Relaxed structures: Pm-3m TbHg(110) on P63/mmc Ru(10-11)

4 cells of TbHg(110) on 6 of Ru(10-11), with [1-1-1] along [01-1-1]; the film is strained by +3.3% and −1.2% in the plane and −1.0% along its normal. The learned potential PET-MAD placed the film on the substrate, for up to three pairs of terminations. DFT then relaxed up to 6 Å on each side of the interface, with the rest of the substrate held and the rest of the film rigid, and the same atoms of each slab alone.

The interface (20 Hg, 72 Ru and 20 Tb atoms), relaxed in r2SCAN+rVV10:
112
Lattice="-4.0487 4.8653 0 -8.0975 -9.7305 0 0 0 36" pbc="T T F"
Ru -10.798 -5.038 6.505
Ru -8.099 -5.038 6.505
Ru -5.4 -5.038 6.505
Ru -6.749 -0.173 6.505
Ru -4.05 -0.173 6.505
Ru -1.351 -0.173 6.505
Ru -9.447 -7.259 6.789
Ru -6.748 -7.259 6.789
Ru -8.098 -2.393 6.789
Ru -5.398 -2.393 6.789
Ru -2.699 -2.393 6.789
Ru -4.049 2.472 6.789
Ru -8.1 -8.813 8.461
Ru -9.449 -3.947 8.461
Ru -6.75 -3.947 8.461
Ru -4.051 -3.947 8.461
Ru -5.4 0.918 8.461
Ru -2.701 0.918 8.461
Ru -10.797 -6.187 8.765
Ru -8.098 -6.187 8.765
Ru -5.399 -6.187 8.765
Ru -6.748 -1.321 8.765
Ru -4.049 -1.321 8.765
Ru -1.35 -1.321 8.765
Ru -9.448 -7.674 10.515
Ru -6.749 -7.674 10.515
Ru -8.098 -2.809 10.515
Ru -5.399 -2.809 10.515
Ru -2.7 -2.809 10.515
Ru -4.049 2.057 10.515
Ru -9.448 -5.054 10.851
Ru -6.748 -5.054 10.851
Ru -8.098 -0.189 10.851
Ru -5.399 -0.188 10.851
Ru -2.7 -0.189 10.851
Ru -4.049 4.677 10.851
Ru -2.698 3.18 12.537
Ru -8.095 -6.546 12.554
Ru -9.447 -1.678 12.553
Ru -6.746 -1.683 12.561
Ru -4.051 -1.692 12.552
Ru -5.401 3.177 12.557
Ru -10.79 -3.93 12.88
Ru -8.1 -3.93 12.897
Ru -5.402 -3.93 12.885
Ru -6.749 0.925 12.898
Ru -4.042 0.933 12.879
Ru -1.352 0.928 12.882
Ru -9.444 -5.409 14.601
Ru -6.75 -5.385 14.619
Ru -8.102 -0.545 14.592
Ru -5.394 -0.513 14.603
Ru -2.708 -0.545 14.564
Ru -4.044 4.332 14.596
Ru -9.432 -2.802 14.927
Ru -2.713 2.075 14.921
Ru -8.082 -7.657 14.95
Ru -6.745 -2.793 15.002
Ru -4.055 -2.814 14.967
Ru -5.394 2.054 14.988
Ru -10.795 -4.323 16.604
Ru -6.783 0.518 16.64
Ru -1.354 0.567 16.554
Ru -8.101 -4.32 16.671
Ru -5.424 -4.301 16.662
Ru -4.015 0.576 16.688
Ru -9.45 -6.566 16.925
Ru -6.748 -6.577 16.903
Ru -8.143 -1.689 16.934
Ru -2.671 -1.655 16.88
Ru -5.327 -1.628 16.899
Ru -4.05 3.176 16.926
Hg -9.619 -3.285 19.001
Tb -0.38 0.229 19.026
Tb -5.648 1.51 18.983
Tb -6.529 -2.567 19.066
Tb -7.844 -5.854 19.223
Hg -4.389 -4.859 19.189
Hg -2.648 2.408 19.242
Hg -3.746 -0.941 19.283
Tb -10.186 -5.297 21.665
Tb -4.062 -2.932 21.724
Tb -9.122 -1.713 21.661
Hg -6.083 -0.486 21.691
Hg -8.154 -7.755 21.829
Tb -3.069 0.715 21.76
Hg -5.07 3.182 21.763
Hg -7.083 -4.134 21.856
Tb -7.623 -5.946 24.291
Hg -4.587 -4.73 24.291
Hg -9.648 -3.514 24.291
Tb -6.611 -2.297 24.291
Hg -3.575 -1.081 24.291
Tb -0.538 0.135 24.291
Tb -5.599 1.352 24.291
Hg -2.562 2.568 24.291
Hg -8.127 -7.769 26.902
Tb -10.156 -5.335 26.867
Hg -7.114 -4.12 26.902
Tb -4.083 -2.902 26.867
Tb -9.144 -1.686 26.867
Hg -6.102 -0.471 26.902
Tb -3.071 0.747 26.867
Hg -5.09 3.178 26.902
Tb -7.629 -5.946 29.44
Tb -6.617 -2.297 29.44
Tb -0.544 0.136 29.44
Tb -5.605 1.352 29.44
Hg -4.592 -4.721 29.453
Hg -9.653 -3.505 29.453
Hg -3.58 -1.072 29.453
Hg -2.567 2.577 29.453

The strained slab of Pm-3m TbHg(110) alone (20 Hg and 20 Tb atoms), relaxed in r2SCAN+rVV10:
40
Lattice="-4.0487 4.8653 0 -8.0975 -9.7305 0 0 0 24" pbc="T T F"
Tb -7.599 -5.929 6.879
Tb -6.578 -2.28 6.875
Tb -0.506 0.152 6.883
Tb -5.577 1.371 6.881
Hg -4.56 -4.718 6.992
Hg -9.617 -3.49 6.989
Hg -3.547 -1.058 6.99
Hg -2.535 2.582 6.99
Hg -8.102 -7.748 9.379
Hg -7.085 -4.103 9.371
Hg -6.078 -0.461 9.375
Hg -5.066 3.19 9.379
Tb -10.127 -5.318 9.485
Tb -4.052 -2.888 9.486
Tb -9.112 -1.673 9.481
Tb -3.04 0.761 9.48
Tb -7.597 -5.929 12.012
Hg -4.56 -4.713 12.012
Hg -9.621 -3.497 12.012
Tb -6.584 -2.28 12.012
Hg -3.548 -1.064 12.012
Tb -0.511 0.152 12.012
Tb -5.572 1.369 12.012
Hg -2.536 2.585 12.012
Hg -8.1 -7.752 14.624
Tb -10.129 -5.318 14.589
Hg -7.088 -4.103 14.624
Tb -4.056 -2.885 14.589
Tb -9.117 -1.669 14.589
Hg -6.075 -0.454 14.624
Tb -3.044 0.764 14.589
Hg -5.063 3.195 14.624
Tb -7.602 -5.929 17.161
Hg -4.565 -4.704 17.174
Hg -9.626 -3.488 17.174
Tb -6.59 -2.28 17.161
Hg -3.553 -1.055 17.174
Tb -0.517 0.153 17.161
Tb -5.578 1.369 17.161
Hg -2.541 2.594 17.174
